Relaxed crystal structures

Sr3Hf2O7 (Cmcm), relaxed in r2SCAN:
{"group": "Cmcm", "cell": {"a": 20.719, "b": 5.848, "c": 5.776}, "sites": [["Sr", "4c", 0, 0.2447, 0.25], ["Sr", "8g", 0.1878, 0.2378, 0.25], ["Hf", "8g", 0.0992, 0.7479, 0.25], ["O", "4c", 0, 0.6796, 0.25], ["O", "8e", 0.0846, 0, 0], ["O", "8e", 0.3882, 0, 0], ["O", "8g", 0.1974, 0.8126, 0.25]]}
